Relaxed structures: C2/m NbSb2(20-1) on Pmmn CuTe(001)

5 cells of NbSb2(20-1) on 10 of CuTe(001), with [1-12] along [210]; the film is strained by +0.0% and −4.7% in the plane and +1.7% along its normal. The learned potential PET-MAD placed the film on the substrate, for up to three pairs of terminations. DFT then relaxed up to 6 Å on each side of the interface, with the rest of the substrate held and the rest of the film rigid, and the same atoms of each slab alone.

The strained slab of C2/m NbSb2(20-1) alone (30 Nb and 60 Sb atoms), relaxed in r2SCAN+rVV10:
90
Lattice="6.3897 3.9844 0 -6.3897 15.9377 0 0 0 26.88" pbc="T T F"
Sb 2.626 3.752 6.74
Sb 0.07 6.143 6.74
Sb -2.486 8.534 6.74
Sb 1.348 14.909 6.74
Sb -1.208 17.299 6.74
Sb -0.869 2.75 6.895
Sb 2.964 9.125 6.895
Sb 0.408 11.515 6.895
Sb -2.147 13.906 6.895
Sb -4.703 16.297 6.895
Nb 5.321 4.009 7.78
Nb 2.765 6.4 7.78
Nb 0.209 8.79 7.78
Nb -2.346 11.181 7.78
Nb -4.902 13.572 7.78
Nb 0.768 4.359 8.917
Nb -1.788 6.75 8.917
Nb 2.046 13.125 8.917
Nb -0.51 15.516 8.917
Nb -3.065 17.906 8.917
Sb 0.559 1.635 9.439
Sb 4.393 8.01 9.439
Sb 1.837 10.401 9.439
Sb -0.719 12.791 9.439
Sb -3.274 15.182 9.439
Sb 3.479 4.643 9.896
Sb 0.923 7.033 9.896
Sb -1.632 9.424 9.896
Sb -4.188 11.815 9.896
Sb -0.354 18.19 9.896
Sb 0.882 4.46 11.874
Sb -1.674 6.851 11.874
Sb 2.16 13.226 11.874
Sb -0.396 15.616 11.874
Sb -2.952 18.007 11.874
Sb -0.026 1.081 12.191
Sb 3.808 7.456 12.191
Sb 1.252 9.847 12.191
Sb -1.304 12.238 12.191
Sb -3.86 14.628 12.191
Nb 3.611 4.756 12.848
Nb 1.055 7.146 12.848
Nb -1.501 9.537 12.848
Nb -4.056 11.928 12.848
Nb -0.223 18.303 12.848
Nb 1.558 2.664 14.023
Nb -0.997 5.054 14.023
Nb 2.836 11.429 14.023
Nb 0.281 13.82 14.023
Nb -2.275 16.211 14.023
Sb 5.199 6.334 14.682
Sb 2.644 8.725 14.682
Sb 0.088 11.115 14.682
Sb -2.468 13.506 14.682
Sb -5.024 15.896 14.682
Sb 4.287 2.958 14.998
Sb 1.731 5.348 14.998
Sb -0.825 7.739 14.998
Sb -3.381 10.13 14.998
Sb 0.453 16.505 14.998
Sb 1.68 2.763 16.973
Sb -0.876 5.154 16.973
Sb 2.958 11.529 16.973
Sb 0.402 13.919 16.973
Sb -2.154 16.31 16.973
Sb 4.579 5.76 17.366
Sb 2.023 8.151 17.366
Sb -0.532 10.542 17.366
Sb -3.088 12.932 17.366
Sb -5.644 15.323 17.366
Nb 4.399 3.049 17.94
Nb 1.843 5.439 17.94
Nb -0.713 7.83 17.94
Nb -3.268 10.22 17.94
Nb 0.565 16.596 17.94
Nb -0.194 3.367 19.041
Nb 3.64 9.742 19.041
Nb 1.084 12.133 19.041
Nb -1.472 14.524 19.041
Nb -4.028 16.914 19.041
Sb 5.995 4.64 19.921
Sb 3.439 7.031 19.921
Sb 0.883 9.421 19.921
Sb -1.673 11.812 19.921
Sb -4.229 14.203 19.921
Sb 2.489 3.603 20.189
Sb -0.067 5.994 20.189
Sb -2.622 8.384 20.189
Sb 1.211 14.759 20.189
Sb -1.344 17.15 20.189
